Relaxed structures from a DFT study of interstitial H in amorphous In-Ga-Zn oxide (In:Ga:Zn = 1:3:6)

They can include metastable forms and reference structures, such as a clean host or a free molecule. Learned potentials proposed many of the starting structures, and made any amorphous part.

A periodic cell (Ga21HIn7O84Zn42, charge -1), relaxed in r2SCAN:
155
Lattice="12.533 0 0 0 12.533 0 0 0 12.533" pbc="T T T"
Zn 12.281 8.655 0.054
Ga 5.695 9.896 0.112
Ga 12.382 5.482 0.222
Zn 7.883 12.459 0.295
Zn 10.529 2.539 0.378
O 1.65 5.107 0.363
Zn 9.909 10.249 0.392
Zn 2.726 11.089 0.542
In 8.319 4.593 0.585
O 6.251 4.966 0.782
O 3.784 7.451 0.863
O 8.209 9.509 0.925
O 11.769 10.426 0.869
O 11.422 4.211 1.115
O 12.091 7.073 1.233
O 11.399 1.052 1.287
Zn 4.843 0.907 1.472
O 8.713 2.779 1.47
Zn 2.717 6.027 1.604
O 1.926 9.644 1.586
O 6.766 0.228 1.807
O 3.164 12.467 1.84
O 5.172 10.046 1.867
O 8.816 5.886 2.188
Zn 10.452 6.791 2.228
Zn 5.499 4.205 2.349
Zn 0.32 10.356 2.469
Zn 7.455 1.882 2.592
In 3.519 8.831 2.614
O 5.169 2.374 2.706
Zn 8.111 8.885 2.717
Zn 12.053 4.061 2.939
O 4.008 5.269 2.968
Zn 6.014 11.401 2.973
Ga 11.496 0.806 3.065
Zn 0.339 7.372 3.102
O 10.006 8.517 3.055
O 2.139 6.956 3.306
O 0.365 12.152 3.263
Ga 2.206 12.367 3.39
O 9.821 0.256 3.64
O 11.614 5.927 3.67
O 1.262 4.026 3.834
O 11.405 2.46 3.946
Ga 8.131 5.903 3.906
O 7.323 7.582 3.946
O 7.54 10.457 3.868
O 6.582 4.912 3.972
O 0.065 9.14 3.977
Zn 5.323 6.434 4.106
Ga 4.287 1.819 4.248
Ga 2.53 5.267 4.155
O 5.069 0.097 4.307
O 2.497 1.401 4.303
O 4.569 8.242 4.269
O 2.651 10.802 4.335
O 7.656 2.08 4.499
Ga 8.997 11.44 4.489
Zn 9.565 2.119 4.63
Ga 10.842 8.929 4.592
Zn 1.006 2.527 5.056
Zn 6.575 3.418 5.345
O 9.279 5.424 5.348
In 6.446 8.963 5.323
Ga 11.122 5.892 5.427
Zn 1.327 9.82 5.377
O 10.135 10.359 5.481
Zn 6.448 0.041 5.637
O 4.673 3.045 5.55
Zn 3.861 11.475 5.676
O 3.233 5.517 5.813
O 11.14 7.669 5.913
Zn 3.643 7.462 6.023
O 5.556 10.696 6.14
O 8.316 12.139 6.056
O 12.518 1.26 6.31
O 5.609 7.16 6.282
O 2.213 8.529 6.519
O 9.5 2.669 6.639
O 11.764 4.678 6.571
O 1.85 3.292 6.833
Ga 3.649 3.89 6.887
O 7.149 4.483 6.902
O 7.81 9.331 6.914
O 3.4 0.198 7.037
Ga 8.99 4.447 6.982
O 0.25 10.498 6.958
Zn 11.434 2.715 7.079
O 6.334 1.105 7.263
Zn 11.652 8.811 7.346
Ga 9.231 10.717 7.282
Ga 12.2 12.244 7.325
Zn 1.989 1.448 7.536
Ga 6.106 5.892 7.462
In 8.405 0.997 7.66
Zn 0.726 4.586 7.877
Zn 6.41 10.56 7.879
O 10.423 12.199 7.854
Ga 4.71 0.947 8.105
O 4.609 5.056 8.133
Zn 1.659 9.171 8.166
O 10.048 9.325 8.322
O 3.894 2.584 8.374
Zn 8.372 8.261 8.41
O 7.952 11.516 8.617
O 0.755 0.455 8.733
O 9.447 5.11 8.672
O 11.985 3.354 8.86
O 7.061 6.737 8.856
O 12.515 8.287 9.013
O 5.205 9.597 8.974
O 1.613 5.79 9.108
O 9.135 1.629 9.424
Zn 3.483 5.912 9.495
O 2.332 10.218 9.534
O 4.632 12.338 9.641
Zn 5.109 3.491 9.698
H 5.78 1.853 9.815
Ga 8.018 5.424 9.822
Ga 4.053 10.602 9.931
Zn 10.329 0.143 9.993
Zn 0.186 1.991 9.992
O 7.048 3.895 10.014
Zn 10.777 4.305 10.037
Zn 5.961 8.201 10.017
Zn 11.051 9.434 10.012
Zn 1.042 11.508 9.981
Ga 0.503 6.883 10.104
O 7.878 8.991 10.144
O 11.703 11.199 10.421
O 4.225 7.337 10.521
Zn 7.98 10.915 10.457
Ga 8.187 2.553 10.659
O 1.766 2.511 10.902
Ga 5.712 0.621 11.004
O 4.189 4.67 11.008
O 11.878 5.692 10.972
O 11.353 1.377 11.193
O 9.502 3.625 11.456
Zn 2.456 4.087 11.53
O 8.287 6.074 11.524
O 1.149 7.903 11.498
Zn 2.642 1.107 11.714
O 7.27 1.394 11.697
O 10.447 8.664 11.692
O 6.424 11.346 11.675
O 9.305 11.718 11.746
Zn 2.968 8.341 11.763
O 3.959 10.108 11.783
In 8.406 8.071 11.939
O 1.53 12.087 11.858
O 6.232 8.174 12.11
O 4.431 1.152 12.181
In 5.139 6.283 12.206
In 11.994 12.278 12.341

A periodic cell (Ga21HIn7O84Zn42, charge -1), relaxed in HSE06:
155
Lattice="12.533 0 0 0 12.533 0 0 0 12.533" pbc="T T T"
Zn 12.258 8.634 0.054
Ga 5.677 9.892 0.1
Ga 12.382 5.475 0.223
Zn 7.864 12.461 0.275
Zn 10.515 2.543 0.382
O 1.647 5.112 0.359
Zn 9.915 10.242 0.357
In 8.299 4.6 0.575
Zn 2.728 11.086 0.56
O 6.24 4.979 0.764
O 3.784 7.442 0.851
O 8.237 9.472 0.923
O 11.771 10.418 0.865
O 11.441 4.197 1.115
O 12.087 7.058 1.238
O 11.343 1.02 1.282
O 8.688 2.789 1.436
Zn 4.851 0.925 1.471
Zn 2.71 6.027 1.603
O 1.953 9.647 1.619
O 6.766 0.229 1.804
O 3.172 12.479 1.841
O 5.172 10.041 1.856
O 8.815 5.865 2.188
Zn 10.456 6.762 2.247
Zn 5.493 4.219 2.341
Zn 0.327 10.357 2.467
Zn 7.461 1.883 2.59
In 3.546 8.802 2.588
O 5.175 2.387 2.708
Zn 8.13 8.883 2.724
Zn 12.064 4.051 2.943
O 4.007 5.277 2.961
Zn 6.024 11.396 2.966
Ga 11.492 0.799 3.055
Zn 0.336 7.371 3.111
O 10.007 8.48 3.081
O 0.378 12.168 3.222
O 2.135 6.947 3.3
Ga 2.212 12.381 3.389
O 9.84 0.241 3.671
O 11.623 5.917 3.684
O 1.277 4.025 3.827
O 11.419 2.444 3.939
Ga 8.131 5.904 3.904
O 7.55 10.456 3.867
O 6.585 4.919 3.961
O 7.325 7.581 3.952
O 0.057 9.143 3.978
Ga 2.535 5.266 4.147
Zn 5.323 6.429 4.12
Ga 4.301 1.82 4.247
O 5.084 0.104 4.307
O 2.514 1.412 4.296
O 4.57 8.241 4.255
O 2.629 10.847 4.368
O 7.679 2.101 4.487
Ga 8.999 11.432 4.503
Ga 10.844 8.918 4.602
Zn 9.583 2.101 4.652
Zn 1.023 2.531 5.055
Zn 6.582 3.426 5.329
O 9.279 5.425 5.35
In 6.45 8.953 5.32
Ga 11.119 5.886 5.434
Zn 1.321 9.828 5.379
O 10.126 10.341 5.486
O 4.683 3.043 5.55
Zn 6.445 0.023 5.655
Zn 3.868 11.491 5.682
O 3.244 5.517 5.796
O 11.153 7.66 5.915
Zn 3.631 7.466 6.009
O 5.559 10.682 6.124
O 8.32 12.138 6.062
O 12.531 1.262 6.332
O 5.607 7.164 6.273
O 2.223 8.552 6.525
O 11.768 4.677 6.573
O 9.501 2.667 6.653
O 1.864 3.295 6.836
Ga 3.66 3.889 6.882
O 7.15 4.498 6.889
O 7.807 9.325 6.907
O 3.417 0.214 7.047
Ga 8.984 4.443 6.979
O 0.238 10.501 6.966
Zn 11.435 2.719 7.097
O 6.343 1.087 7.277
Ga 9.23 10.715 7.287
Ga 12.196 12.245 7.341
Zn 11.642 8.807 7.35
Zn 1.98 1.436 7.518
Ga 6.105 5.899 7.452
In 8.404 0.983 7.668
Zn 0.732 4.583 7.88
Zn 6.41 10.548 7.865
O 10.421 12.194 7.857
Ga 4.717 0.966 8.118
O 4.605 5.075 8.116
Zn 1.643 9.192 8.166
O 10.042 9.323 8.321
O 3.915 2.604 8.372
Zn 8.367 8.261 8.405
O 7.954 11.504 8.61
O 0.752 0.456 8.741
O 9.436 5.112 8.666
O 7.059 6.731 8.849
O 11.992 3.359 8.874
O 12.515 8.285 9.011
O 5.21 9.616 8.988
O 1.61 5.799 9.113
O 9.121 1.62 9.422
Zn 3.485 5.915 9.486
O 2.337 10.243 9.523
O 4.632 12.346 9.646
Zn 5.11 3.507 9.702
H 5.788 1.85 9.798
Ga 8.014 5.423 9.818
Ga 4.051 10.616 9.932
Zn 10.319 0.141 10.012
Zn 0.189 1.994 10.008
O 7.05 3.897 10.005
Zn 10.774 4.322 10.034
Zn 5.956 8.204 10.01
Zn 11.056 9.437 10.005
Zn 1.042 11.519 10.001
Ga 0.503 6.887 10.107
O 7.872 8.98 10.142
O 11.704 11.196 10.439
O 4.228 7.336 10.52
Zn 7.95 10.905 10.452
Ga 8.182 2.555 10.649
O 1.753 2.508 10.949
Ga 5.695 0.632 11.005
O 4.186 4.685 11.007
O 11.881 5.7 10.976
O 11.354 1.366 11.201
O 9.487 3.634 11.444
Zn 2.462 4.087 11.536
O 8.281 6.079 11.518
O 1.143 7.915 11.492
O 7.263 1.39 11.674
O 10.439 8.651 11.674
O 6.406 11.343 11.677
O 9.284 11.704 11.73
Zn 2.626 1.111 11.77
Zn 2.966 8.336 11.751
O 3.948 10.109 11.778
In 8.4 8.069 11.927
O 1.521 12.086 11.884
O 6.226 8.178 12.104
O 4.429 1.179 12.182
In 5.136 6.293 12.196
In 11.993 12.275 12.348

A periodic cell (Ga21HIn7O84Zn42, charge +1), relaxed in r2SCAN:
155
Lattice="12.533 0 0 0 12.533 0 0 0 12.533" pbc="T T T"
Zn 12.251 8.681 0.049
Zn 10.937 2.584 0.097
Ga 12.375 5.53 0.193
Ga 5.725 9.804 0.191
O 1.636 5.146 0.334
O 9.521 12.146 0.366
Zn 2.694 11.072 0.549
Zn 7.952 0.734 0.55
In 8.275 4.477 0.559
Zn 9.845 10.212 0.666
O 6.229 4.983 0.75
O 3.76 7.491 0.842
O 8.134 9.395 0.916
O 11.775 10.426 0.893
H 10.058 0.12 1.014
O 11.452 4.197 1.058
O 12.03 7.081 1.211
O 11.5 1.11 1.281
O 8.247 2.565 1.37
Zn 4.644 0.944 1.553
Zn 2.687 6.067 1.587
O 1.899 9.644 1.593
O 6.524 0.304 1.795
O 3.001 12.507 1.827
O 5.141 10.02 1.907
O 8.846 5.694 2.196
Zn 10.393 6.76 2.209
Zn 5.432 4.236 2.284
Zn 0.303 10.348 2.496
In 3.475 8.835 2.637
Zn 8.055 8.825 2.714
Zn 7.068 1.955 2.77
O 5.01 2.444 2.768
Zn 12.024 4.06 2.92
O 3.978 5.302 2.946
O 9.976 8.509 3.008
Zn 6.001 11.401 2.965
Ga 11.49 0.843 3.079
Zn 0.296 7.348 3.07
O 2.1 6.961 3.3
O 0.287 12.132 3.335
Ga 2.122 12.361 3.423
O 9.784 0.27 3.591
O 11.571 5.906 3.638
O 1.243 4.031 3.82
O 7.525 10.435 3.817
O 11.324 2.491 3.934
Ga 8.117 5.822 3.89
O 7.297 7.5 3.914
O 6.554 4.848 3.953
Zn 5.324 6.423 4.049
O 0.041 9.102 3.968
Ga 2.509 5.279 4.144
O 5.029 0.14 4.334
Ga 4.181 1.834 4.316
O 4.546 8.205 4.253
O 2.631 10.801 4.329
O 2.417 1.375 4.377
Ga 8.976 11.423 4.435
O 7.531 2.002 4.625
Zn 9.489 2.064 4.619
Ga 10.816 8.893 4.564
Zn 0.973 2.594 5.066
O 9.261 5.371 5.346
In 6.422 8.932 5.271
Zn 1.339 9.749 5.344
Zn 6.497 3.463 5.382
Ga 11.105 5.854 5.403
O 10.128 10.351 5.423
Zn 6.51 0.307 5.529
O 4.645 2.982 5.655
Zn 3.864 11.496 5.652
O 3.215 5.478 5.808
O 11.096 7.633 5.89
Zn 3.633 7.427 5.996
O 8.286 12.117 6.004
O 5.482 10.613 6.069
O 0.011 1.274 6.281
O 5.598 7.163 6.267
O 11.822 4.642 6.51
O 2.196 8.474 6.517
O 9.484 2.643 6.596
O 1.893 3.246 6.929
Ga 3.649 3.899 6.947
O 7.11 4.469 6.932
O 7.808 9.311 6.853
O 0.265 10.459 6.909
Ga 8.949 4.405 6.966
O 3.402 0.185 7.083
Zn 11.412 2.721 7.056
Ga 9.253 10.661 7.21
Ga 12.216 12.194 7.195
Zn 11.676 8.745 7.322
O 6.362 0.996 7.361
Zn 1.904 1.346 7.404
Ga 6.082 5.906 7.439
In 8.452 0.934 7.633
Zn 6.438 10.673 7.677
O 10.449 12.184 7.728
Zn 0.728 4.597 7.865
Ga 4.704 0.946 8.123
O 4.562 5.131 8.142
Zn 1.671 9.182 8.146
Zn 8.372 8.227 8.333
O 10.06 9.293 8.261
O 4.111 2.623 8.498
O 8.03 11.484 8.574
O 0.685 0.399 8.688
O 9.413 5.053 8.664
O 11.981 3.357 8.838
O 7.034 6.705 8.847
O 12.52 8.353 9.024
O 1.57 5.81 9.11
O 5.531 9.879 9.198
O 9.304 1.669 9.316
Zn 3.422 6.034 9.473
O 2.411 10.282 9.452
Zn 10.607 0.26 9.712
Zn 5.124 3.712 9.68
Ga 7.986 5.397 9.805
O 4.675 12.466 9.754
Zn 0.321 2.033 9.899
Zn 1.01 11.459 9.939
O 7.043 3.818 9.979
Zn 10.782 4.341 9.997
Zn 5.967 8.164 9.972
Zn 10.944 9.453 9.997
Ga 4.091 10.665 9.968
Ga 0.477 6.927 10.097
O 7.956 8.867 10.106
Zn 7.456 10.713 10.203
O 4.19 7.462 10.45
O 11.613 11.231 10.42
Ga 8.265 2.515 10.527
O 1.845 2.526 10.878
O 11.835 5.732 10.95
O 4.17 4.793 11.006
O 11.502 1.37 11.139
Ga 5.695 0.329 11.277
O 7.273 1.221 11.301
O 9.517 3.529 11.472
Zn 2.461 4.123 11.52
O 8.318 5.995 11.508
O 1.127 7.932 11.5
Zn 2.673 1.079 11.668
O 10.407 8.78 11.733
Zn 2.944 8.396 11.756
O 3.98 10.152 11.808
O 6.485 11.225 11.762
O 1.552 12.058 11.785
In 8.439 8.005 11.924
O 6.24 8.132 12.061
O 4.457 1.247 12.208
In 5.105 6.331 12.205
In 12.034 12.236 12.334

A periodic cell (Ga21HIn7O84Zn42, charge +1), relaxed in HSE06:
155
Lattice="12.533 0 0 0 12.533 0 0 0 12.533" pbc="T T T"
Zn 10.93 2.58 0.098
Zn 12.226 8.662 0.05
Ga 12.379 5.523 0.194
Ga 5.702 9.805 0.173
O 1.638 5.151 0.325
O 9.496 12.144 0.334
Zn 7.938 0.738 0.55
In 8.253 4.484 0.555
Zn 9.842 10.225 0.621
Zn 2.703 11.075 0.567
O 6.216 4.993 0.733
O 3.76 7.48 0.829
H 10.067 0.132 0.942
O 8.164 9.358 0.915
O 11.777 10.423 0.887
O 11.482 4.179 1.056
O 12.029 7.066 1.216
O 11.442 1.072 1.268
O 8.224 2.58 1.356
Zn 4.65 0.953 1.557
Zn 2.683 6.064 1.587
O 1.924 9.651 1.621
O 6.523 0.301 1.807
O 3.006 12.517 1.838
O 5.138 10.017 1.89
O 8.845 5.679 2.192
Zn 10.4 6.735 2.227
Zn 5.422 4.245 2.273
Zn 0.308 10.347 2.495
In 3.497 8.807 2.609
Zn 8.073 8.824 2.723
Zn 7.068 1.958 2.767
O 5.017 2.449 2.773
Zn 12.034 4.048 2.925
O 3.975 5.303 2.942
O 9.973 8.463 3.047
Zn 6.01 11.388 2.965
Ga 11.47 0.83 3.067
Zn 0.292 7.348 3.085
O 2.093 6.946 3.292
O 0.291 12.147 3.297
Ga 2.119 12.373 3.427
O 9.786 0.258 3.623
O 11.58 5.893 3.653
O 1.253 4.026 3.821
O 7.529 10.428 3.822
O 11.328 2.473 3.921
O 6.561 4.852 3.934
Ga 8.119 5.825 3.884
O 7.293 7.495 3.917
O 0.031 9.106 3.971
Ga 2.511 5.276 4.139
Zn 5.325 6.415 4.057
O 4.539 8.196 4.234
Ga 4.191 1.832 4.317
O 5.056 0.149 4.353
O 2.431 1.385 4.371
O 2.61 10.844 4.364
Ga 8.969 11.414 4.454
O 7.541 2.028 4.619
Zn 9.506 2.05 4.643
Ga 10.816 8.885 4.58
Zn 0.989 2.592 5.071
O 9.259 5.37 5.346
In 6.42 8.912 5.272
Zn 1.335 9.761 5.348
Zn 6.495 3.49 5.368
Ga 11.101 5.85 5.41
O 10.118 10.341 5.432
Zn 6.545 0.401 5.521
O 4.653 2.982 5.652
Zn 3.885 11.507 5.657
O 3.221 5.476 5.796
O 11.107 7.625 5.897
Zn 3.618 7.434 5.976
O 8.283 12.122 6.011
O 5.446 10.541 6.077
O 5.592 7.15 6.248
O 0.015 1.275 6.295
O 11.817 4.643 6.518
O 2.189 8.481 6.519
O 9.482 2.639 6.616
O 7.81 9.304 6.844
O 1.903 3.249 6.936
Ga 3.655 3.898 6.942
O 7.113 4.485 6.921
O 0.255 10.467 6.918
Ga 8.946 4.402 6.966
O 3.418 0.202 7.087
Zn 11.414 2.725 7.073
Ga 9.253 10.654 7.216
Ga 12.212 12.2 7.21
Zn 11.674 8.743 7.327
O 6.378 0.992 7.379
Zn 1.907 1.342 7.403
Ga 6.079 5.91 7.433
Zn 6.441 10.671 7.649
In 8.459 0.913 7.653
O 10.447 12.183 7.737
Zn 0.731 4.597 7.869
Ga 4.714 0.957 8.125
O 4.561 5.137 8.13
Zn 1.665 9.196 8.145
Zn 8.371 8.23 8.329
O 10.059 9.29 8.262
O 4.13 2.632 8.493
O 8.031 11.469 8.566
O 0.685 0.407 8.694
O 9.404 5.058 8.66
O 7.027 6.701 8.841
O 11.983 3.364 8.852
O 12.524 8.349 9.023
O 1.568 5.82 9.115
O 5.541 9.894 9.201
O 9.286 1.647 9.334
O 2.423 10.305 9.434
Zn 3.424 6.033 9.465
Zn 10.607 0.255 9.731
Zn 5.129 3.726 9.679
Ga 7.982 5.4 9.803
O 4.686 12.471 9.751
Zn 0.325 2.041 9.914
Zn 1.022 11.474 9.948
O 7.049 3.822 9.973
Zn 10.777 4.361 9.995
Zn 5.96 8.167 9.963
Zn 10.959 9.455 9.99
Ga 4.097 10.675 9.961
Ga 0.478 6.93 10.101
O 7.95 8.856 10.104
Zn 7.425 10.695 10.187
O 4.19 7.46 10.445
O 11.625 11.229 10.429
Ga 8.259 2.518 10.533
O 1.845 2.53 10.898
O 4.174 4.806 11.003
O 11.838 5.74 10.955
O 11.514 1.359 11.15
Ga 5.689 0.331 11.277
O 7.251 1.24 11.308
O 9.505 3.534 11.475
Zn 2.472 4.126 11.524
O 8.312 6 11.504
O 1.12 7.945 11.495
Zn 2.659 1.09 11.703
Zn 2.942 8.391 11.744
O 10.4 8.775 11.716
O 3.97 10.154 11.797
O 6.47 11.225 11.756
O 1.553 12.059 11.803
In 8.436 8.003 11.912
O 6.234 8.138 12.054
O 4.452 1.234 12.213
In 5.105 6.342 12.194
In 12.048 12.226 12.335

A periodic cell (Ga21HIn7O84Zn42, charge +1), relaxed in r2SCAN:
155
Lattice="12.533 0 0 0 12.533 0 0 0 12.533" pbc="T T T"
Zn 10.886 2.537 0.074
H 5.897 4.019 0.076
Zn 12.195 8.675 0.073
Ga 12.3 5.535 0.201
Ga 5.715 9.823 0.18
Zn 8.158 0.599 0.384
O 1.55 5.103 0.387
Zn 9.78 10.319 0.423
Zn 2.678 11.092 0.542
In 8.6 4.442 0.605
O 6.183 4.732 0.674
O 3.716 7.503 0.872
O 8.137 9.447 0.924
O 11.673 10.427 0.899
O 11.262 4.241 1.053
O 11.393 1.076 1.228
O 8.4 2.48 1.238
O 11.986 7.078 1.238
Zn 4.769 0.901 1.504
Zn 2.615 6.09 1.588
O 1.88 9.66 1.593
O 6.697 0.262 1.7
O 3.109 12.482 1.834
O 5.164 10.017 1.911
O 8.768 5.746 2.222
Zn 10.361 6.778 2.261
Zn 5.444 4.203 2.482
Zn 0.263 10.363 2.469
Zn 7.258 1.861 2.701
In 3.464 8.89 2.672
Zn 8.055 8.887 2.732
O 5.117 2.368 2.751
Zn 12.016 4.077 2.909
O 3.991 5.35 2.912
Zn 6.061 11.42 2.913
Ga 11.465 0.819 3.011
Zn 0.279 7.361 3.095
O 9.928 8.468 3.101
O 0.326 12.164 3.247
O 2.088 6.977 3.314
Ga 2.16 12.365 3.393
O 9.798 0.272 3.617
O 11.56 5.9 3.65
O 1.257 4.047 3.787
O 11.39 2.474 3.893
O 7.529 10.467 3.875
O 6.528 4.921 4.004
Ga 8.096 5.89 3.955
O 7.271 7.561 3.95
O 0.02 9.13 3.963
Ga 2.524 5.292 4.135
Zn 5.303 6.494 4.118
O 5.091 0.082 4.312
O 2.475 1.377 4.344
Ga 4.266 1.775 4.309
O 4.535 8.28 4.309
O 2.631 10.791 4.324
O 7.666 2.155 4.518
Ga 9.001 11.444 4.482
Zn 9.57 2.128 4.619
Ga 10.81 8.909 4.606
Zn 0.991 2.569 5.009
Zn 6.555 3.428 5.402
O 9.26 5.418 5.376
Ga 11.115 5.87 5.426
In 6.438 8.988 5.351
Zn 1.307 9.772 5.354
O 10.131 10.359 5.477
O 4.678 3.003 5.6
Zn 3.86 11.436 5.66
Zn 6.425 12.518 5.689
O 3.274 5.506 5.78
O 11.142 7.644 5.911
Zn 3.635 7.467 6.044
O 8.306 12.127 6.047
O 5.548 10.703 6.2
O 0.023 1.273 6.28
O 5.605 7.205 6.314
O 11.844 4.656 6.515
O 2.185 8.508 6.531
O 9.508 2.681 6.614
O 1.924 3.269 6.878
Ga 3.685 3.907 6.909
O 7.108 4.505 6.949
O 7.81 9.34 6.94
O 0.258 10.48 6.936
O 3.429 0.212 7.02
Ga 8.947 4.431 6.992
Zn 11.438 2.727 7.052
O 6.372 1.072 7.325
Zn 11.672 8.769 7.346
Ga 9.25 10.696 7.28
Ga 12.207 12.22 7.266
Zn 1.924 1.363 7.355
Ga 6.108 5.954 7.493
In 8.456 0.969 7.631
O 10.443 12.201 7.8
Zn 0.765 4.584 7.862
Zn 6.462 10.598 7.933
Ga 4.718 0.947 8.095
O 4.569 5.153 8.153
Zn 1.675 9.228 8.161
O 10.064 9.305 8.312
O 4.119 2.63 8.465
Zn 8.363 8.302 8.466
O 0.763 0.425 8.676
O 9.401 5.07 8.694
O 8.031 11.518 8.671
O 12.02 3.355 8.822
O 7.05 6.749 8.928
O 0.004 8.318 9.024
O 5.212 9.647 8.982
O 1.586 5.761 9.173
O 9.264 1.701 9.327
Zn 3.434 6.06 9.469
O 2.349 10.259 9.543
Zn 5.096 3.725 9.659
O 4.69 12.412 9.684
Zn 10.418 0.189 9.89
Zn 0.321 2.002 9.885
Ga 8.002 5.423 9.869
O 6.997 3.883 10.04
Zn 10.801 4.315 9.956
Zn 5.956 8.261 10.04
Zn 11.037 9.436 10.005
Ga 4.068 10.63 9.955
Zn 1.031 11.527 9.977
Ga 0.472 6.906 10.114
O 7.878 9.036 10.2
O 11.675 11.212 10.394
Ga 8.208 2.542 10.516
O 4.163 7.444 10.514
Zn 8.061 10.998 10.568
O 1.832 2.549 10.883
O 11.811 5.718 10.949
O 11.495 1.378 11.111
O 4.186 4.753 11.089
Ga 5.669 0.299 11.225
O 7.177 1.297 11.303
O 9.535 3.541 11.393
Zn 2.4 4.166 11.513
O 1.085 7.897 11.547
O 8.317 5.989 11.6
Zn 2.629 1.123 11.744
O 10.399 8.727 11.693
O 6.41 11.19 11.669
Zn 2.882 8.433 11.771
O 3.957 10.137 11.813
In 8.416 8.021 11.941
O 9.32 11.909 11.883
O 1.506 12.106 11.851
O 6.229 8.091 12.137
O 4.448 1.233 12.181
In 5.023 6.371 12.215
In 11.942 12.224 12.32

A periodic cell (Ga21HIn7O84Zn42, charge +1), relaxed in HSE06:
155
Lattice="12.533 0 0 0 12.533 0 0 0 12.533" pbc="T T T"
Zn 10.87 2.535 0.097
H 5.855 4.046 0.062
Zn 12.17 8.655 0.073
Ga 12.316 5.526 0.202
Ga 5.675 9.824 0.159
Zn 8.131 0.595 0.364
O 1.567 5.117 0.371
Zn 9.794 10.324 0.374
In 8.55 4.447 0.587
Zn 2.686 11.101 0.562
O 6.155 4.749 0.656
O 3.718 7.496 0.862
O 8.185 9.415 0.922
O 11.682 10.425 0.891
O 11.312 4.223 1.057
O 11.341 1.041 1.233
O 8.38 2.495 1.213
O 11.993 7.062 1.242
Zn 4.772 0.918 1.509
Zn 2.621 6.087 1.592
O 1.906 9.667 1.617
O 6.696 0.261 1.703
O 3.117 12.493 1.846
O 5.157 10.018 1.895
O 8.774 5.718 2.213
Zn 10.378 6.733 2.272
Zn 5.436 4.213 2.477
Zn 0.272 10.361 2.468
Zn 7.266 1.863 2.694
In 3.484 8.869 2.651
Zn 8.082 8.882 2.733
O 5.123 2.379 2.755
Zn 12.039 4.06 2.916
O 3.993 5.357 2.916
Zn 6.072 11.41 2.907
Ga 11.463 0.809 3.013
Zn 0.279 7.36 3.108
O 9.926 8.404 3.137
O 0.339 12.175 3.215
O 2.086 6.967 3.31
Ga 2.167 12.374 3.4
O 9.815 0.255 3.648
O 11.579 5.883 3.664
O 1.279 4.039 3.789
O 11.402 2.458 3.893
Ga 8.103 5.889 3.944
O 7.269 7.554 3.946
O 7.541 10.461 3.87
O 6.539 4.923 3.987
O 0.01 9.132 3.963
Ga 2.53 5.291 4.134
Zn 5.315 6.494 4.123
O 5.108 0.091 4.313
O 2.492 1.383 4.344
Ga 4.279 1.776 4.31
O 4.535 8.282 4.291
O 2.614 10.824 4.354
O 7.684 2.17 4.503
Ga 9.004 11.433 4.496
Zn 9.583 2.11 4.638
Ga 10.811 8.892 4.616
Zn 1.011 2.567 5.02
In 6.445 8.977 5.343
Zn 6.564 3.437 5.384
O 9.262 5.418 5.373
Ga 11.117 5.862 5.431
Zn 1.297 9.784 5.358
O 10.121 10.336 5.481
O 4.688 3.005 5.598
Zn 3.869 11.448 5.665
Zn 6.431 12.512 5.699
O 3.276 5.506 5.775
O 11.159 7.632 5.915
Zn 3.621 7.473 6.021
O 8.315 12.125 6.054
O 5.555 10.688 6.176
O 0.025 1.272 6.301
O 5.603 7.204 6.295
O 11.842 4.655 6.524
O 2.194 8.53 6.533
O 9.506 2.677 6.631
O 1.936 3.269 6.89
Ga 3.693 3.904 6.903
O 7.113 4.519 6.933
O 7.808 9.33 6.929
O 0.243 10.487 6.945
O 3.441 0.223 7.028
Ga 8.946 4.429 6.988
Zn 11.438 2.73 7.07
O 6.386 1.051 7.341
Ga 9.249 10.691 7.285
Ga 12.197 12.225 7.289
Zn 1.923 1.356 7.365
Zn 11.661 8.766 7.35
Ga 6.107 5.958 7.475
In 8.463 0.948 7.647
O 10.436 12.193 7.814
Zn 0.768 4.578 7.871
Zn 6.459 10.583 7.91
Ga 4.727 0.957 8.098
O 4.572 5.161 8.139
Zn 1.656 9.247 8.157
O 10.059 9.303 8.314
O 4.143 2.641 8.457
Zn 8.362 8.3 8.459
O 0.755 0.431 8.689
O 9.393 5.076 8.688
O 8.026 11.501 8.661
O 12.016 3.363 8.838
O 7.045 6.744 8.913
O 0.004 8.312 9.021
O 5.215 9.669 8.993
O 1.587 5.769 9.181
O 9.247 1.684 9.341
Zn 3.438 6.066 9.452
O 2.35 10.288 9.524
Zn 5.104 3.745 9.652
O 4.685 12.426 9.687
Zn 0.305 2.005 9.905
Ga 7.996 5.427 9.858
Ga 4.06 10.648 9.947
Zn 10.386 0.175 9.954
O 7.005 3.887 10.029
Zn 10.795 4.336 9.959
Zn 5.949 8.265 10.029
Zn 11.05 9.442 9.997
Zn 1.03 11.541 9.995
Ga 0.472 6.909 10.117
O 7.867 9.017 10.195
O 11.681 11.213 10.426
Ga 8.204 2.547 10.518
O 4.161 7.448 10.507
Zn 8.016 10.979 10.555
O 1.824 2.557 10.891
O 11.819 5.724 10.957
O 11.494 1.373 11.14
O 4.195 4.77 11.084
Ga 5.655 0.31 11.225
O 7.156 1.312 11.295
O 9.52 3.555 11.398
Zn 2.409 4.176 11.498
O 1.075 7.913 11.537
O 8.297 5.998 11.591
O 10.392 8.716 11.672
O 6.383 11.196 11.672
Zn 2.622 1.146 11.766
Zn 2.876 8.43 11.764
O 3.938 10.142 11.802
O 9.286 11.902 11.842
In 8.411 8.023 11.932
O 1.513 12.119 11.871
O 6.22 8.103 12.133
O 4.443 1.237 12.188
In 5.018 6.39 12.198
In 11.972 12.229 12.339
